Relaxed point defects in ZnBe3Te4 (P63mc)

Each is one defect in a periodic cell, named by the atoms that it adds and removes. Nearby atoms may have rearranged, and its site needn't be the most stable one. Unless it was free, the lattice is the bulk crystal's, which may come from another functional.

As in place of one Te atom (AsBe18Te23Zn6, charge +1), loosely relaxed in r2SCAN:
48
Lattice="8.1381 0 -6.7129 -4.069 7.0478 -6.7129 4.069 7.0478 6.7129" pbc="T T T"
Be 6.103 5.863 -10.042
Be 4.046 8.802 -9.944
Te 2.133 5.9 -7.61
Te 6.048 5.946 -7.604
Te 4.055 9.325 -7.637
Be 4.116 4.736 -6.73
Be 2.054 8.194 -6.744
Be 6.066 8.238 -6.73
Zn 8.199 4.843 -6.548
Te 6.116 1.062 -4.276
Te 4.213 4.807 -4.273
Te -2.087 8.141 -4.27
Te 2.101 8.131 -4.286
Te 5.884 8.298 -4.268
As 8.306 5.447 -4.196
Te 8.171 11.814 -4.232
Te 0.017 4.691 -4.096
Te 4.023 11.743 -4.077
Be 2.156 5.861 -3.421
Be 6.246 6.062 -3.41
Be 6.115 12.857 -3.355
Zn 4.043 2.378 -3.327
Zn 0.019 9.37 -3.333
Be 3.956 9.391 -3.343
Zn 8.037 9.392 -3.313
Be 0.295 2.52 -3.148
Te 2.162 5.884 -0.991
Te 6.05 5.964 -0.932
Te 4.021 9.282 -0.868
Te 1.957 12.985 -0.891
Te 0.01 2.34 -0.774
Te 10.31 5.892 -0.84
Te 4.075 2.35 -0.724
Te -0.011 9.402 -0.736
Te 8.141 9.397 -0.711
Be 1.999 8.124 -0.091
Be 2.021 1.163 -0.014
Be 4.107 4.739 -0.049
Zn 8.138 4.757 0.015
Be 6.061 8.23 -0.012
Be 10.196 8.195 -0.031
Zn 4.073 11.735 -0.011
Be 0.05 11.759 0.027
Te 1.7 7.777 2.345
Te 4.107 4.746 2.43
Te 5.954 8.171 2.47
Be 6.057 5.88 3.369
Be 2.136 5.612 3.485

As in place of one Te atom (AsBe36Te47Zn12, charge -1), relaxed in r2SCAN:
96
Lattice="0 0 13.4258 12.2071 7.0478 0 0 14.0956 0" pbc="T T T"
Be 2.009 1.16 0.007
Zn 0.006 4.696 0.012
Be 4.067 4.721 0.008
Zn 4.084 11.758 0.025
Zn 8.145 18.782 0.024
Be 6.142 15.247 0.207
As 6.231 15.202 2.44
Te 10.055 15.217 2.449
Te 4.078 4.758 2.468
Te 2.117 8.179 2.455
Te 6.013 8.178 2.452
Te 10.256 8.179 2.455
Te -0.001 11.84 2.454
Te 8.127 11.868 2.453
Te 1.984 15.234 2.467
Te 0.011 4.697 2.635
Te 4.089 11.78 2.639
Te 8.123 18.77 2.641
Be 0.024 2.31 3.336
Be 2.088 5.88 3.336
Be 6.074 5.883 3.332
Be 4.071 9.397 3.334
Be 2.016 12.945 3.33
Be 10.148 12.936 3.326
Be 6.148 13.144 3.269
Zn 4.299 16.313 3.275
Be 7.97 16.307 3.27
Be 10.184 19.974 3.331
Zn 8.135 9.425 3.355
Zn 12.179 16.428 3.354
Te 0.002 2.251 5.81
Te 2.126 5.926 5.81
Te 6.02 5.913 5.812
Te 10.253 5.922 5.807
Te 4.065 9.311 5.808
Te 1.957 12.966 5.81
Te 6.193 12.998 5.787
Te 10.093 12.964 5.805
Te 8.11 16.337 5.787
Te 4.071 16.44 5.949
Te 8.13 9.404 5.986
Te 12.193 16.445 5.986
Zn 0.005 4.696 6.723
Be 4.067 4.704 6.693
Be 2.053 8.214 6.695
Be 6.067 8.201 6.692
Be 10.191 8.21 6.692
Be -0.001 11.779 6.693
Zn 4.096 11.764 6.719
Be 8.121 11.792 6.692
Be 2.022 15.26 6.689
Be 6.111 15.263 6.714
Be 10.115 15.257 6.688
Zn 8.137 18.767 6.719
Te 4.075 4.782 9.17
Te 2.113 8.181 9.165
Te 6.014 8.172 9.164
Te 10.256 8.179 9.162
Te 0.004 11.844 9.165
Te 8.134 11.844 9.168
Te 1.953 15.221 9.166
Te 6.183 15.23 9.183
Te 10.077 15.219 9.165
Te 0.006 4.699 9.349
Te 4.077 11.756 9.35
Te 8.139 18.792 9.349
Be 0.006 2.317 10.058
Be 2.075 5.891 10.057
Be 6.077 5.886 10.062
Be 10.202 5.892 10.053
Be 4.068 9.374 10.056
Zn 8.138 9.397 10.082
Be 2.013 12.939 10.061
Be 10.147 12.934 10.055
Be 6.139 12.951 10.086
Zn 4.07 16.435 10.128
Be 8.132 16.411 10.087
Zn 12.194 16.446 10.082
Te 0 2.25 12.524
Te 2.125 5.927 12.523
Te 6.023 5.914 12.527
Te 10.261 5.924 12.518
Te 4.067 9.309 12.521
Te 1.956 12.967 12.525
Te 6.198 12.991 12.546
Te 10.095 12.962 12.518
Te 8.121 16.337 12.547
Te 8.136 9.396 12.703
Te 4.081 16.435 12.744
Te 12.202 16.445 12.703
Be 2.059 8.212 13.415
Be 6.068 8.202 13.412
Be 10.196 8.206 13.415
Be 0 11.779 13.414
Be 8.133 11.781 13.421
Be 10.131 15.251 13.417

As in place of one Te atom (AsBe36Te47Zn12, atomic moments summing to 0.7 μB), relaxed in r2SCAN:
96
Lattice="0 0 13.4258 12.2071 7.0478 0 0 14.0956 0" pbc="T T T"
Zn 0.014 4.7 0.013
Be 4.088 4.721 0.003
Zn 4.087 11.762 0.026
Be 2.022 15.259 0.012
Zn 8.149 18.785 0.021
Be 6.161 15.254 0.191
Te 10.255 8.193 2.45
Te 8.117 11.894 2.442
As 6.252 15.204 2.422
Te 12.201 18.892 2.444
Te 4.097 4.754 2.459
Te 2.125 8.167 2.451
Te 6.014 8.18 2.454
Te 1.996 15.233 2.468
Te 10.056 15.229 2.451
Te 0 4.698 2.633
Te 4.076 11.784 2.636
Te 8.135 18.773 2.631
Be 0.022 2.313 3.341
Be 2.076 5.865 3.346
Be 6.081 5.883 3.334
Be 10.181 5.886 3.341
Be 4.064 9.399 3.336
Be 2.001 12.942 3.331
Be 10.134 12.947 3.334
Be 6.104 13.14 3.288
Zn 4.282 16.305 3.295
Be 7.971 16.33 3.283
Zn 8.126 9.44 3.363
Zn 12.18 16.436 3.361
Te 0.011 2.255 5.804
Te 2.136 5.926 5.81
Te 6.028 5.923 5.804
Te 10.26 5.93 5.809
Te 4.069 9.316 5.803
Te 1.959 12.971 5.801
Te 6.189 13.007 5.785
Te 10.096 12.97 5.805
Te 8.12 16.347 5.784
Te 4.076 16.438 5.948
Te 8.135 9.409 5.987
Te 12.202 16.449 5.987
Zn 0.014 4.7 6.727
Be 4.086 4.713 6.692
Be 2.065 8.217 6.696
Be 6.076 8.212 6.698
Be 10.205 8.218 6.693
Be 0.008 11.785 6.693
Zn 4.097 11.771 6.723
Be 8.127 11.8 6.691
Be 2.03 15.259 6.695
Be 6.13 15.272 6.716
Be 10.131 15.265 6.691
Zn 8.148 18.778 6.723
Te 1.954 1.129 9.168
Te 4.074 4.788 9.162
Te 2.11 8.183 9.163
Te 6.016 8.176 9.166
Te 10.256 8.181 9.159
Te 0.002 11.846 9.158
Te 8.133 11.852 9.161
Te 6.189 15.231 9.176
Te 10.072 15.224 9.162
Te 0.004 4.703 9.347
Te 4.076 11.759 9.349
Te 8.144 18.795 9.346
Be 0.001 2.32 10.054
Be 2.068 5.892 10.058
Be 6.078 5.886 10.055
Be 10.202 5.892 10.058
Be 4.064 9.375 10.053
Zn 8.139 9.402 10.086
Be 2.007 12.938 10.056
Be 10.142 12.938 10.054
Be 6.131 12.952 10.085
Zn 4.071 16.438 10.124
Be 8.128 16.417 10.086
Zn 12.189 16.45 10.086
Te 0.011 2.256 12.519
Te 2.138 5.925 12.525
Te 6.027 5.923 12.518
Te 10.263 5.929 12.523
Te 4.069 9.31 12.516
Te 1.963 12.975 12.517
Te 6.197 12.998 12.545
Te 10.098 12.967 12.516
Te 8.13 16.34 12.544
Te 0.001 9.403 12.705
Te 8.143 9.401 12.707
Te 4.089 16.431 12.735
Be 2.068 8.214 13.413
Be 6.077 8.212 13.415
Be 10.211 8.214 13.412
Be 0.012 11.787 13.409
Be 8.14 11.792 13.416
Be 10.145 15.258 13.42
